Relaxed structures: Pm-3m TiRu(100) on Pm-3m BaZrO3(100)

2 cells of TiRu(100) on 1 of BaZrO3(100), with [01-1] along [010]; the film is strained by −3.2% and −3.2% in the plane and +1.4% along its normal. The learned potential PET-MAD placed the film on the substrate, for up to three pairs of terminations. DFT then relaxed up to 6 Å on each side of the interface, with the rest of the substrate held and the rest of the film rigid, and the same atoms of each slab alone.

The interface (5 Ba, 15 O, 8 Ru, 8 Ti and 5 Zr atoms), relaxed in r2SCAN+rVV10:
41
Lattice="4.1947 0 0 0 4.1947 0 0 0 44.8" pbc="T T F"
O 2.089 2.092 6.628
Ba 0.007 0.002 6.778
Zr 2.098 2.097 8.67
O 4.193 2.091 8.696
O 2.095 4.192 8.696
O 2.097 2.096 10.82
Ba 0 4.194 10.843
O 2.097 0 12.91
O 0 2.097 12.91
Zr 2.097 2.097 12.91
Ba 0 0 15.007
O 2.097 2.097 15.007
O 2.097 0 17.105
O 0 2.097 17.105
Zr 2.097 2.097 17.105
Ba 0 0 19.202
O 2.097 2.097 19.202
O 2.096 0.001 21.293
Zr 2.096 2.099 21.295
O 4.194 2.099 21.293
Ba 4.193 0.002 23.4
O 2.096 2.1 23.389
O 2.094 0.004 25.381
O 4.192 2.101 25.381
Zr 2.095 2.101 25.469
Ru 2.093 0.005 27.5
Ru 4.191 2.102 27.5
Ti 4.191 0.005 28.814
Ti 2.093 2.102 28.875
Ru 2.093 0.005 30.514
Ru 4.19 2.103 30.513
Ti 4.19 0.005 31.985
Ti 2.093 2.103 32.013
Ru 2.093 0.005 33.592
Ru 4.19 2.102 33.592
Ti 4.19 0.007 35.136
Ti 2.093 2.104 35.136
Ru 2.092 0.002 36.719
Ru 4.189 2.099 36.719
Ti 4.189 0.007 38.216
Ti 2.092 2.105 38.216

The strained slab of Pm-3m TiRu(100) alone (8 Ru and 8 Ti atoms), relaxed in r2SCAN+rVV10:
16
Lattice="4.1947 0 0 0 4.1947 0 0 0 24" pbc="T T F"
Ru 2.091 0.009 6.641
Ru 4.188 2.106 6.641
Ti 4.188 0.009 7.934
Ti 2.091 2.106 7.934
Ru 2.091 0.009 9.614
Ru 4.188 2.106 9.614
Ti 4.188 0.009 11.095
Ti 2.091 2.107 11.095
Ru 2.091 0.009 12.686
Ru 4.188 2.107 12.686
Ti 4.189 0.011 14.23
Ti 2.091 2.109 14.23
Ru 2.09 0.006 15.813
Ru 4.187 2.104 15.813
Ti 4.187 0.011 17.31
Ti 2.09 2.109 17.31

The interface (5 Ba, 15 O, 8 Ru, 8 Ti and 5 Zr atoms), relaxed in r2SCAN+rVV10:
41
Lattice="4.1947 0 0 0 4.1947 0 0 0 44.8" pbc="T T F"
O 2.089 2.092 6.61
Ba 0.007 0.002 6.76
Zr 2.098 2.097 8.652
O 4.193 2.091 8.678
O 2.095 4.192 8.677
O 2.097 2.096 10.802
Ba 0 4.194 10.825
O 2.097 0 12.892
O 0 2.097 12.892
Zr 2.097 2.097 12.892
Ba 0 0 14.989
O 2.097 2.097 14.989
O 2.097 0 17.087
O 0 2.097 17.087
Zr 2.097 2.097 17.087
Ba 0 0 19.184
O 2.097 2.097 19.184
O 2.098 0 21.291
O 0 2.097 21.291
Zr 2.097 2.097 21.282
O 2.098 2.097 23.37
Ba 0 4.194 23.389
O 0 2.095 25.512
Zr 2.098 2.096 25.468
O 2.098 4.193 25.512
Ti 0 2.095 27.555
Ti 2.097 4.191 27.555
Ru 2.097 2.094 29.046
Ru 0 4.191 29.079
Ti 0 2.093 30.651
Ti 2.098 4.19 30.651
Ru 2.098 2.093 32.182
Ru 0 4.19 32.194
Ti 0 2.093 33.773
Ti 2.098 4.19 33.773
Ru 2.098 2.091 35.265
Ru 0 4.188 35.265
Ti 0 2.089 36.909
Ti 2.097 4.187 36.909
Ru 2.097 2.09 38.205
Ru 0 4.187 38.205

The strained slab of Pm-3m TiRu(100) alone (8 Ru and 8 Ti atoms), relaxed in r2SCAN+rVV10:
16
Lattice="4.1947 0 0 0 4.1947 0 0 0 24" pbc="T T F"
Ti 0.001 2.088 6.682
Ti 2.098 4.186 6.682
Ru 2.098 2.09 8.132
Ru 0.001 4.188 8.132
Ti 0 2.089 9.752
Ti 2.098 4.187 9.752
Ru 2.098 2.09 11.283
Ru 0 4.187 11.283
Ti 0.001 2.09 12.875
Ti 2.098 4.187 12.875
Ru 2.098 2.088 14.367
Ru 0 4.185 14.367
Ti 0 2.086 16.011
Ti 2.097 4.184 16.011
Ru 2.097 2.087 17.306
Ru 0 4.184 17.306
